Relaxed surfaces of TbInCuNi3 (R3m)

Miller indices refer to the conventional cell with roughly a = 5.0 Å, c = 12.2 Å. A slab's termination, or an adsorbate's site, needn't be the most stable one. Unless it was free, the lattice is the bulk crystal's, which may come from another functional.

A (10-11) slab (4 Cu, 4 In, 12 Ni and 4 Tb atoms), relaxed in RPBE with the first 12 atoms held:
24
Lattice="5.115 0 0 0 8.7334 0 0 0 23.7176" pbc="T T F"
Tb 0 2.877 10.822
Tb 2.558 7.244 10.822
Ni 2.558 4.312 11.35
Ni 0 8.678 11.35
In 2.558 1.396 11.859
In 0 5.763 11.859
Cu 0 1.384 13.424
Ni 1.289 3.569 13.418
Ni 3.826 3.569 13.418
Cu 2.558 5.751 13.424
Ni 1.268 7.935 13.418
Ni 3.847 7.935 13.418
In 0 2.883 7.752
Cu 2.558 2.943 9.149
Cu 0 7.281 9.277
Ni 1.268 0.816 9.405
Ni 3.847 0.816 9.405
Ni 1.225 5.049 9.4
Ni 3.89 5.049 9.4
Tb 2.558 1.251 15.018
Tb 0 5.99 15.079
Ni 0 3.12 15.405
Ni 2.558 7.056 15.406
In 2.558 4.273 15.982

A (10-11) slab with C added as an adsorbate (1 C, 4 Cu, 4 In, 12 Ni and 4 Tb atoms), relaxed in RPBE with the first 15 atoms held:
25
Lattice="5.115 0 0 0 8.7334 0 0 0 23.7176" pbc="T T F"
In 2.558 4.273 6.486
Ni 0 3.12 7.062
Ni 2.558 7.056 7.061
Tb 2.558 1.251 7.45
Tb 0 5.99 7.389
Cu 0 1.384 9.044
Ni 1.289 3.569 9.05
Ni 3.826 3.569 9.05
Cu 2.558 5.751 9.044
Ni 1.268 7.935 9.05
Ni 3.847 7.935 9.05
In 2.558 1.396 10.609
In 0 5.763 10.609
Ni 2.558 4.312 11.117
Ni 0 8.678 11.117
Tb 2.557 7.262 11.736
Tb 0 2.881 11.91
C 2.557 4.007 12.945
Ni 1.312 0.695 13.061
Ni 3.803 0.695 13.061
Ni 1.187 5.198 13.097
Ni 3.928 5.198 13.098
Cu 0 7.345 13.294
Cu 2.558 2.519 14.106
In 0 1.532 15.194

A (10-11) slab with C added as an adsorbate (1 C, 4 Cu, 4 In, 12 Ni and 4 Tb atoms), relaxed in RPBE with the first 15 atoms held:
25
Lattice="5.115 0 0 0 8.7334 0 0 0 23.7176" pbc="T T F"
In 2.558 4.273 6.486
Ni 0 3.12 7.062
Ni 2.558 7.056 7.061
Tb 2.558 1.251 7.45
Tb 0 5.99 7.389
Cu 0 1.384 9.044
Ni 1.289 3.569 9.05
Ni 3.826 3.569 9.05
Cu 2.558 5.751 9.044
Ni 1.268 7.935 9.05
Ni 3.847 7.935 9.05
In 2.558 1.396 10.609
In 0 5.763 10.609
Ni 2.558 4.312 11.117
Ni 0 8.678 11.117
Tb 0 2.906 11.689
Tb 2.558 7.266 11.777
Ni 1.3 0.826 13.031
Ni 3.815 0.826 13.031
Ni 1.318 5.077 13.17
Ni 3.797 5.077 13.17
Cu 2.558 2.928 13.34
Cu 0 7.475 13.409
C 0 5.735 14.123
In 0 2.239 14.95

A (10-11) slab (4 Cu, 4 In, 12 Ni and 4 Tb atoms), relaxed in RPBE with the first 15 atoms held:
24
Lattice="5.115 0 0 0 8.7334 0 0 0 23.7176" pbc="T T F"
In 2.558 4.273 6.486
Ni 0 3.12 7.062
Ni 2.558 7.056 7.061
Tb 2.558 1.251 7.45
Tb 0 5.99 7.389
Cu 0 1.384 9.044
Ni 1.289 3.569 9.05
Ni 3.826 3.569 9.05
Cu 2.558 5.751 9.044
Ni 1.268 7.935 9.05
Ni 3.847 7.935 9.05
In 2.558 1.396 10.609
In 0 5.763 10.609
Ni 2.558 4.312 11.117
Ni 0 8.678 11.117
Tb 0 2.892 11.596
Tb 2.558 7.252 11.82
Ni 1.26 0.836 13.065
Ni 3.855 0.836 13.065
Ni 1.216 5.044 13.077
Ni 3.899 5.044 13.077
Cu 0 7.293 13.239
Cu 2.558 2.95 13.309
In 0 2.89 14.682

A (10-11) slab with O added as an adsorbate (4 Cu, 4 In, 12 Ni, 1 O and 4 Tb atoms), relaxed in RPBE with the first 13 atoms held:
25
Lattice="5.115 0 0 0 8.7334 0 0 0 23.7176" pbc="T T F"
In 0 2.883 6.502
Cu 2.558 2.943 7.899
Cu 0 7.281 8.027
Ni 1.268 0.816 8.155
Ni 3.847 0.816 8.155
Ni 1.225 5.049 8.15
Ni 3.89 5.049 8.15
Tb 0 2.877 9.572
Tb 2.558 7.244 9.572
Ni 2.558 4.312 10.1
Ni 0 8.678 10.1
In 2.558 1.396 10.609
In 0 5.763 10.609
Ni 1.326 7.934 11.982
Ni 1.292 3.492 12.086
Ni 3.815 3.503 12.099
Cu 2.601 5.701 12.101
Ni 3.852 7.91 12.067
Cu 5.025 1.347 12.281
Tb 2.214 1.046 14.007
Ni 0.047 3.262 14.095
Ni 2.654 7.046 14.063
Tb 0.112 6.53 14.191
In 2.62 4.287 14.503
O 1.391 8.104 15.11

A (10-11) slab with O added as an adsorbate (4 Cu, 4 In, 12 Ni, 1 O and 4 Tb atoms), relaxed in RPBE with the first 13 atoms held:
25
Lattice="5.115 0 0 0 8.7334 0 0 0 23.7176" pbc="T T F"
In 0 2.883 6.502
Cu 2.558 2.943 7.899
Cu 0 7.281 8.027
Ni 1.268 0.816 8.155
Ni 3.847 0.816 8.155
Ni 1.225 5.049 8.15
Ni 3.89 5.049 8.15
Tb 0 2.877 9.572
Tb 2.558 7.244 9.572
Ni 2.558 4.312 10.1
Ni 0 8.678 10.1
In 2.558 1.396 10.609
In 0 5.763 10.609
Ni 1.287 3.536 12.115
Ni 3.827 3.536 12.115
Cu 2.558 5.713 12.131
Ni 1.291 7.921 12.06
Ni 3.824 7.921 12.061
Cu 0 1.355 12.27
Tb 0 6.05 13.807
Tb 2.557 1.182 13.947
Ni 0 3.229 14.128
Ni 2.557 7.025 14.184
In 2.558 4.288 14.603
O 2.554 8.373 15.34

A (10-11) slab (4 Cu, 4 In, 12 Ni and 4 Tb atoms), relaxed in RPBE with the first 13 atoms held:
24
Lattice="5.115 0 0 0 8.7334 0 0 0 23.7176" pbc="T T F"
In 0 2.883 6.502
Cu 2.558 2.943 7.899
Cu 0 7.281 8.027
Ni 1.268 0.816 8.155
Ni 3.847 0.816 8.155
Ni 1.225 5.049 8.15
Ni 3.89 5.049 8.15
Tb 0 2.877 9.572
Tb 2.558 7.244 9.572
Ni 2.558 4.312 10.1
Ni 0 8.678 10.1
In 2.558 1.396 10.609
In 0 5.763 10.609
Cu 2.558 5.735 12.092
Ni 1.294 7.975 12.113
Ni 3.821 7.975 12.114
Ni 1.309 3.541 12.156
Ni 3.807 3.541 12.155
Cu 0 1.374 12.274
Tb 2.558 1.26 13.782
Tb 0 6.025 13.799
Ni 5.114 3.158 14.15
Ni 2.557 7.052 14.089
In 2.557 4.303 14.703
